Relaxed structures: amorphous Zr85Sc10Ta5 oxide

A learned potential made each cell by melting and quenching, and DFT then relaxed it at 0 K.

A cell of the glass, with its volume free (O67Sc4Ta2Zr28), relaxed in r2SCAN+rVV10:
101
Lattice="10.8726 0 0 0 10.8726 0 0 0 10.8726" pbc="T T T"
Zr 0.115 1.3 0.096
O 4.359 0.291 0.354
O 10.018 10.406 0.44
O 9.294 2.236 0.556
O 0.479 5.779 0.614
O 5.54 5.082 0.775
O 2.971 5.344 1.123
O 1.145 2.868 1.3
O 1.498 0.26 1.404
O 6.834 2.016 1.373
O 1.246 8.615 1.525
O 3.96 2.551 1.642
O 9.437 8.234 1.553
Zr 3.019 9.602 1.575
Zr 9.58 6.066 1.7
O 6.012 9.933 1.723
O 7.558 6.481 1.943
Zr 1.841 6.699 2.099
Sc 7.477 8.568 2.193
Zr 5.407 0.894 2.327
O 9.189 4.228 2.288
Zr 4.558 4.601 2.373
Zr 10.526 9.864 2.36
Zr 2.231 1.756 2.626
Zr 8.525 2.45 2.597
O 10.085 1.068 2.824
O 3.34 8.059 2.876
O 3.568 0.185 2.996
O 0.09 6.64 3.097
O 5.018 6.309 3.398
O 8.743 9.765 3.442
O 6.371 4.161 3.57
O 2.618 5.471 3.631
O 6.393 1.438 3.944
O 6.911 8.087 4.023
O 0.893 10.394 4.083
O 1.289 2.337 4.3
O 3.941 3.209 4.279
Zr 6.938 6.084 4.473
O 8.982 2.577 4.589
O 8.996 5.885 4.696
Ta 3.717 6.979 4.725
O 1.807 7.817 4.916
Zr 10.471 1.085 4.994
Zr 5.785 2.953 5.189
Zr 2.188 3.989 5.168
Zr 0.005 6.821 5.184
Zr 8.127 9.159 5.349
O 0.349 4.806 5.388
Zr 2.215 9.783 5.603
O 10.097 8.634 5.651
O 3.722 0.281 5.791
O 5.31 6.344 5.789
O 4.097 8.566 5.757
Zr 9.343 4.123 5.903
O 7.242 4.261 5.979
O 9.001 0.126 6.081
O 2.9 5.737 6.078
O 7.578 7.385 6.348
O 6.513 9.728 6.503
O 0.992 0.356 6.573
O 10.486 2.533 6.604
O 6.133 1.499 6.691
Ta 5.044 0.066 7.068
O 2.3 3.383 7.115
O 5.059 3.962 7.145
Zr 5.81 7.722 7.241
O 10.833 6.828 7.274
Sc 10.712 8.864 7.626
O 1.935 9.034 7.557
O 9.015 4.922 7.765
Zr 0.991 1.946 7.922
Zr 3.527 4.985 7.935
Sc 8.547 0.477 8.008
Zr 6.946 4.189 8.111
O 3.979 6.968 8.218
O 8.089 2.421 8.324
O 4.049 0.847 8.491
O 5.136 9.357 8.473
O 9.004 9.396 8.489
O 6.395 6.163 8.685
O 10.397 0.947 8.998
Zr 10.456 5.792 8.997
O 1.815 5.919 9.131
Zr 2.449 7.891 9.147
O 0.234 3.862 9.321
O 5.757 2.839 9.543
O 0.298 8.094 9.515
O 7.097 0.268 9.724
O 3.436 3.962 9.705
O 1.89 1.881 9.858
Zr 4.049 2.02 10.086
O 7.717 4.337 10.14
Zr 7.59 2.285 10.324
O 9.075 6.537 10.413
Sc 9.365 8.676 10.368
Zr 5.728 9.802 10.368
Zr 1.703 4.238 10.727
Zr 6.929 6.109 10.73
O 3.581 8.652 10.707
O 7.053 8.308 10.784

A cell of the glass, with its volume free (O65Sc3TaZr29), relaxed in r2SCAN+rVV10:
98
Lattice="10.6837 0 0 0 10.6837 0 0 0 10.6837" pbc="T T T"
O 6.01 9.885 0.036
Zr 7.339 5.414 0.075
O 5.734 6.776 0.21
Zr 9.764 2.97 0.331
Zr 3.703 9.976 0.434
O 3.332 3.268 0.626
O 7.978 2.012 0.75
O 9.157 10.149 0.69
O 9.153 4.809 0.875
O 6.103 3.914 1.027
O 2.388 0.984 1.125
Zr 2.065 4.96 1.082
O 9.153 7.634 1.105
O 1.758 9.222 1.168
Zr 0.396 0.255 1.406
O 4.913 0.9 1.804
O 10.662 2.249 1.98
O 7.334 5.976 2.126
O 0.81 6.279 2.074
O 3.65 6.056 2.229
O 4.239 8.775 2.181
Zr 5.593 6.985 2.28
Zr 6.549 2.482 2.408
Zr 2.206 7.735 2.538
Sc 8.632 9.262 2.461
Zr 9.338 6.07 2.654
Zr 3.363 1.967 2.782
O 2.226 3.846 2.938
O 7.281 0.449 2.955
O 6.784 8.535 2.96
O 10.137 10.466 3.159
O 4.848 3.346 3.305
Zr 5.478 10.075 3.432
O 9.747 7.859 3.601
O 1.752 1.261 3.824
O 7.824 3.002 3.816
O 10.111 4.516 3.763
O 1.942 9.18 3.912
Zr 3.709 4.982 4.223
O 5.421 6.241 4.195
O 4.368 0.897 4.317
Zr 0.822 3.078 4.307
O 2.55 6.677 4.438
Sc 8.369 1.096 4.565
O 8.176 6.15 4.639
Zr 0.627 10.402 4.989
O 10.308 1.573 5.123
O 4.732 9.091 5.131
O 2.543 3.513 5.381
Zr 8.775 4.365 5.403
O 6.68 0.276 5.531
O 9.089 9.888 5.504
Zr 9.452 7.671 5.608
Sc 2.826 8.3 5.562
O 0.605 8.544 6.045
Zr 6.171 6.329 6.106
O 10.594 3.737 6.239
O 4.39 5.138 6.189
Zr 4.643 0.309 6.3
O 8.33 2.45 6.276
O 2.683 10.41 6.352
O 7.092 4.652 6.616
O 7.598 7.938 6.568
O 9.768 5.984 6.707
O 5.172 2.333 6.83
Zr 7.638 9.935 7.021
O 0.303 0.207 7.159
Zr 3.288 3.68 7.298
Zr 10.142 1.98 7.379
O 2.616 7.988 7.568
Zr 6.938 2.787 7.742
O 2.055 5.336 7.78
O 5.733 9.908 7.768
O 5.309 7.078 7.859
O 1.311 2.786 8.043
Zr 0.134 4.926 8.147
Zr 1.583 9.641 8.101
O 8.256 0.978 8.222
O 3.651 2.299 8.836
O 9.436 3.421 8.789
Zr 3.422 6.618 8.816
O 4.266 4.735 8.876
O 8.034 9.268 9.076
O 6.767 4.21 9.228
Zr 6.077 8.26 9.341
O 0.113 9.041 9.297
O 10.335 6.429 9.423
O 7.789 6.921 9.435
O 2.597 0.033 9.463
O 6.146 1.742 9.457
O 4.028 8.474 9.824
Zr 2.033 2.104 9.967
Ta 9.409 7.965 9.954
Zr 5.013 3.319 10.085
Zr 7.559 0.405 10.195
O 0.097 1.28 10.208
O 0.917 3.918 10.413
O 2.509 6.404 10.544

A cell of the glass, with its volume free (O67Sc4Ta2Zr28), relaxed in r2SCAN+rVV10:
101
Lattice="10.6718 0 0 0 10.6718 0 0 0 10.6718" pbc="T T T"
O 4.035 3.959 0.13
Zr 1.863 0.641 0.293
Zr 6.097 5.046 0.26
Zr 3.736 8.193 0.315
O 6.137 0.716 0.601
O 5.722 7.204 0.742
O 9.147 3.025 0.808
O 0.216 5.303 0.829
O 10.211 7.813 0.99
O 10.397 0.501 1.219
O 3.691 1.537 1.244
O 1.447 2.66 1.243
O 6.676 3.457 1.319
O 8.085 5.76 1.411
O 7.734 8.922 1.722
O 4.375 9.62 1.817
Zr 3.334 3.492 2.069
O 2.677 7.602 2.052
Sc 9.678 9.476 2.075
O 4.592 5.229 2.244
O 1.782 10.492 2.157
Zr 0.705 6.7 2.279
Zr 5.503 0.809 2.548
Sc 7.059 7.084 2.596
O 7.507 1.681 2.784
Zr 8.142 3.78 2.779
Zr 0.543 1.375 2.962
O 2.128 5.214 3.108
O 4.736 2.645 3.281
Ta 3.822 6.491 3.418
Zr 2.966 9.581 3.388
O 10.211 3.081 3.521
O 0.027 8.292 3.515
O 6.954 5.207 3.614
O 5.322 7.664 3.635
O 2.136 2.723 3.659
O 10.19 5.708 3.728
O 9.763 0.159 3.792
O 4.138 0.327 4.072
O 6.538 10.36 4.105
O 8.035 7.641 4.322
O 2.566 7.835 4.378
O 1.576 0.304 4.6
Zr 8.049 0.981 4.629
Zr 0.896 4.198 4.64
O 7.993 3.164 4.853
Zr 3.575 2.036 5.023
Zr 9.895 7.212 5.127
O 4.005 5.832 5.17
Sc 6.048 4.941 5.337
Zr 6.557 8.703 5.393
O 1.05 6.04 5.739
O 4.957 3.319 5.796
O 8.516 9.733 5.85
Zr 0.092 10.377 5.887
O 4.454 8.862 6.024
O 2.045 2.984 6.141
O 9.624 1.372 6.221
O 6.297 6.767 6.265
Zr 2.855 7.462 6.313
O 10.408 4.055 6.42
O 0.725 8.412 6.382
O 7.096 1.425 6.473
O 3.98 1.095 6.822
Zr 8.733 3.136 6.821
O 9.093 6.454 6.94
O 7.034 4.325 7.138
O 1.447 0.194 7.326
O 6.539 9.323 7.432
Zr 5.725 2.587 7.549
Zr 0.508 5.505 7.746
O 2.63 5.934 7.671
Zr 8.103 0.051 7.827
Zr 4.531 9.997 7.814
Zr 2.158 1.989 7.95
Zr 7.289 6.41 7.961
O 2.888 8.632 8.009
O 9.919 9.902 8.04
O 3.921 3.136 8.43
O 5.806 0.837 8.643
O 8.483 2.086 8.605
Zr 0.919 8.984 8.59
O 5.218 5.674 8.868
O 1.633 4.064 8.959
O 0.221 7.119 8.985
O 9.857 4.679 9.105
Ta 3.466 5.031 9.162
O 3.213 0.746 9.361
O 0.769 1.69 9.528
O 7.942 7.8 9.475
O 6.252 3.115 9.61
O 7.615 5.35 9.668
O 4.983 9.131 9.699
O 8.095 10.574 9.922
Sc 4.686 1.874 10.196
Zr 9.328 6.321 10.44
O 3.002 6.405 10.365
O 1.912 9.314 10.391
Zr 7.697 1.945 10.543
Zr 0.167 3.444 10.486
Zr 6.857 9.127 10.598

A cell of the glass, with its volume free (O66Sc2Ta2Zr29), relaxed in r2SCAN+rVV10:
99
Lattice="10.6348 0 0 0 10.6348 0 0 0 10.6348" pbc="T T T"
Zr 7.225 6.914 0.007
Zr 9.076 4.308 0.075
Zr 5.138 10.482 0.264
Zr 5.361 3.957 0.419
O 3.27 9.592 0.468
O 7.278 10.627 0.724
O 5.098 1.881 0.905
O 0.95 6.292 1.055
Zr 0.266 1.97 1.225
O 5.608 5.919 1.155
Zr 2.625 7.861 1.192
O 7.799 8.132 1.489
O 8.316 5.621 1.711
O 6.922 3.198 1.754
O 9.69 3.456 1.891
O 1.988 2.684 2.04
O 10.199 0.255 2.099
Zr 8.249 10.003 2.362
O 4.577 3.852 2.486
O 4.313 7.979 2.475
O 5.054 10.63 2.471
O 2.8 5.724 2.653
Ta 5.646 1.877 2.768
O 1.659 8.316 3.002
Zr 4.783 6.049 3.138
Zr 0.811 6.321 3.117
O 7.389 1.003 3.195
Zr 8.03 4.054 3.167
O 9.776 8.376 3.174
Zr 8.141 7.127 3.271
Ta 2.864 3.546 3.451
O 7.024 8.923 3.643
Zr 0.461 9.895 3.695
O 1.142 4.408 3.933
O 6.77 5.609 3.882
O 4.05 1.996 4.047
O 9.624 5.759 4.049
Zr 5.097 9.236 4.014
O 1.166 1.23 4.269
O 6.484 2.95 4.284
O 9.026 2.834 4.463
O 3.844 4.819 4.803
O 5.069 7.316 4.809
O 9.296 10.441 4.766
Zr 0.206 2.846 5.226
O 6.032 0.215 5.258
Zr 7.825 1.299 5.352
O 8.13 7.393 5.367
O 1.284 6.825 5.476
O 3.659 9.779 5.508
O 2.378 3.051 5.57
O 1.045 9.718 5.638
Sc 5.13 3.128 5.737
Sc 2.627 0.989 5.827
Zr 9.743 6.277 6.169
Zr 2.301 5.119 6.301
Zr 6.466 6.654 6.26
O 0.249 4.495 6.433
Zr 2.448 8.407 6.54
O 9.99 1.651 6.649
O 5.638 4.789 6.649
O 6.914 2.45 6.793
Zr 9.89 9.957 6.773
O 4.306 1.611 6.948
O 8.14 5.398 6.897
O 5.841 8.427 7.129
O 3.395 6.711 7.194
Zr 5.548 10.438 7.2
O 7.901 10.54 7.158
O 9.674 7.993 7.295
O 1.839 1.28 7.751
O 1.206 8.95 8.013
Zr 7.058 4.077 8.08
O 2.416 4.167 8.092
O 3.693 9.329 8.134
O 0.8 6.246 8.569
O 6.256 6.369 8.617
O 10.121 0.051 8.68
Zr 10.544 2.135 8.684
O 8.959 3.477 8.656
Zr 3.493 2.517 8.783
Zr 4.642 7.555 8.803
O 5.37 3.232 9.028
O 6.188 0.273 9.07
Zr 10.352 7.798 9.316
Zr 2.049 10.231 9.442
Zr 8.16 0.034 9.505
O 3.777 0.776 9.633
O 8.482 8.719 9.671
Zr 1.847 5.198 9.938
O 9.142 6.244 9.99
O 1.264 1.33 10.212
O 0.408 3.718 10.218
O 7.14 4.602 10.155
O 3.24 6.772 10.158
O 5.661 8.442 10.298
O 9.279 1.714 10.391
O 3.354 3.878 10.455
O 0.987 8.791 10.594

A cell of the glass, with its volume free (O67Sc4Ta2Zr28), relaxed in r2SCAN+rVV10:
101
Lattice="10.6402 0 0 0 10.6402 0 0 0 10.6402" pbc="T T T"
Zr 6.489 5.16 0.014
O 10.45 5.236 0.024
O 2.001 6.136 0.234
O 1.657 0.655 0.385
O 4.494 5.463 0.392
Zr 7.693 8.294 0.475
Zr 10.209 1.441 0.555
Zr 1.509 4.111 0.655
O 8.236 4.008 0.956
O 9.668 7.38 1.033
Zr 7.029 2.198 1.058
O 3.275 2.917 1.115
Zr 3.163 7.612 1.215
O 5.544 8.423 1.177
O 7.238 10.474 1.22
O 6.972 6.49 1.434
O 10.155 10.305 1.655
O 3.215 9.526 1.865
Zr 5.099 10.256 1.858
O 0.299 3.057 1.962
O 6.03 3.774 2.122
O 8.732 1.824 2.226
Sc 4.213 4.505 2.215
Sc 1.392 10.07 2.428
O 5.811 1.371 2.624
O 7.998 8.512 2.609
O 2.196 4.632 2.664
O 1.389 7.768 2.694
Zr 9.235 4.007 2.828
O 3.982 6.614 2.784
Zr 8.564 10.502 2.884
Zr 9.841 7.414 2.988
Zr 6.147 7.343 3.172
O 10.606 5.559 3.295
O 1.817 1.034 3.361
O 8.285 6.041 3.485
O 5.496 9.379 3.657
Zr 1.749 2.873 3.953
O 3.936 3.441 4.031
Zr 2.025 6.233 4.001
O 10.083 9.342 4.024
Zr 5.732 2.711 4.223
O 7.747 3.425 4.287
O 10.326 2.77 4.406
O 5.778 5.666 4.462
O 7.917 0.557 4.733
O 6.963 7.934 4.984
O 5.196 1.059 5.331
O 3.444 6.868 5.336
O 1.396 4.686 5.377
Zr 7.685 5.664 5.352
O 0.926 7.354 5.504
Zr 6.462 9.847 5.455
O 2.765 9.746 5.596
Zr 8.966 2.324 5.757
O 2.416 2.084 5.858
Zr 10.046 9.395 6.064
O 9.072 4.458 6.192
O 9.179 7.132 6.185
O 5.961 3.843 6.269
Zr 4.826 5.766 6.381
Zr 3.624 0.565 6.632
O 9.932 0.734 6.553
Zr 0.071 5.73 6.664
Zr 2.506 8.147 6.741
O 6.719 6.392 7.012
O 8.186 9.435 6.975
O 5.376 9.84 7.127
O 3.227 4.844 7.207
O 7.588 1.972 7.477
Zr 2.05 3.254 7.482
O 0.705 9.097 7.524
O 0.215 3.87 7.729
O 4.238 7.303 7.691
O 4.608 2.073 8.034
Zr 8.061 7.551 8.015
Ta 6.167 3.227 8.099
O 3.145 9.675 8.193
O 1.452 6.6 8.299
O 2.293 1.371 8.439
O 9.576 6.103 8.507
Sc 8.382 0.346 8.574
O 5.245 4.915 8.625
O 7.574 4.227 9.014
Zr 4.989 9.109 9.049
Zr 3.436 5.849 9.169
Sc 9.519 4.041 9.346
O 7.03 9.457 9.311
Zr 1.388 10.218 9.302
O 10.18 0.252 9.383
O 2.677 3.852 9.47
O 9.306 8.318 9.529
O 6.915 6.956 9.65
Ta 0.129 7.012 9.957
O 3.83 7.774 9.988
Zr 3.659 1.939 10.052
O 0.361 2.87 10.075
O 8.386 1.743 10.151
O 5.717 2.798 10.171
O 4.595 0.115 10.376
O 1.289 8.519 10.458

A cell of the glass, with its volume free (O65Sc3TaZr29), relaxed in r2SCAN+rVV10:
98
Lattice="10.5878 0 0 0 10.5878 0 0 0 10.5878" pbc="T T T"
O 9.619 8.776 0.041
Zr 5.278 4.184 0.269
Zr 9.973 5.002 0.414
O 0.773 6.436 0.557
Sc 10.418 0.042 0.65
Zr 3.083 10.334 0.677
O 4.213 8.405 0.805
O 6.999 8.606 0.785
Sc 2.382 4.592 0.881
Zr 7.954 2.416 1.143
O 8.5 6.295 1.207
O 1.521 0.997 1.475
O 3.886 3.315 1.482
O 5.71 6.258 1.573
Zr 6.041 10.192 1.622
Zr 8.746 8.213 1.748
O 8.938 4.006 1.924
O 6.422 3.76 1.982
O 4.243 0.561 2.229
O 6.721 1.351 2.298
O 9.596 1.409 2.374
O 1.028 3.965 2.357
O 2.93 5.636 2.421
Zr 4.104 7.227 2.516
O 10.245 9.44 2.55
Zr 7.478 5.36 2.705
O 2.596 9.269 2.665
Sc 5.051 2.412 3.012
O 7.677 9.607 3.021
Zr 0.93 2.024 3.086
O 5.213 8.96 3.115
O 0.067 6.753 3.532
O 8.045 7.241 3.621
Zr 1.102 8.533 3.833
Zr 1.603 5.323 3.996
Zr 9.054 0.167 4.065
O 2.794 1.604 4.132
O 5.641 6.495 4.141
O 2.613 7.182 4.171
Zr 3.777 10.221 4.152
O 8.595 4.886 4.433
O 5.357 0.855 4.503
O 0.298 0.669 4.625
Zr 6.59 8.499 4.574
O 5.854 3.406 4.735
O 8.276 1.94 4.842
O 0.657 3.375 4.891
O 3.234 4.295 4.882
O 10.066 8.862 5.219
Zr 9.327 6.727 5.25
O 2.205 9.53 5.416
Zr 5.031 5.169 5.488
O 4.829 8.935 5.544
O 7.451 10.152 5.601
Zr 9.32 3.424 5.687
Zr 2.771 2.577 5.94
O 0.604 5.949 5.885
Zr 6.457 1.624 5.958
O 7.7 7.726 6.229
O 3.723 6.355 6.547
Zr 0.567 10.061 6.727
O 4.569 2.147 6.833
O 8.984 5.31 6.815
O 1.663 1.254 7.059
O 9.321 0.366 7.222
O 7.71 3.007 7.224
Zr 3.612 8.586 7.182
O 5.894 5.042 7.303
O 2.209 3.924 7.497
Ta 7.999 9.276 7.45
O 10.254 3.126 7.621
Zr 0.42 5.105 7.749
O 6.907 0.65 7.937
O 9.737 8.591 7.901
O 1.672 8.896 7.928
O 4.279 10.245 7.896
Zr 7.681 4.806 8.332
Zr 3.663 5.433 8.369
O 1.757 6.324 8.612
Zr 8.709 1.697 8.707
O 4.41 7.458 8.684
O 6.968 8.502 8.736
Zr 4.936 1.354 8.917
Zr 1.53 2.281 8.896
O 4.194 3.497 9.166
O 9.625 5.906 9.152
O 0.053 1.106 9.438
Zr 0.557 7.874 9.564
O 2.974 1.207 9.747
O 6.539 5.598 9.786
O 8.684 3.537 9.864
O 0.982 3.918 10.024
O 6.367 2.528 10.131
Zr 5.715 7.468 10.222
O 3.837 5.665 10.436
O 5.132 0.025 10.458
O 8.45 0.791 10.578
O 1.472 9.352 10.571
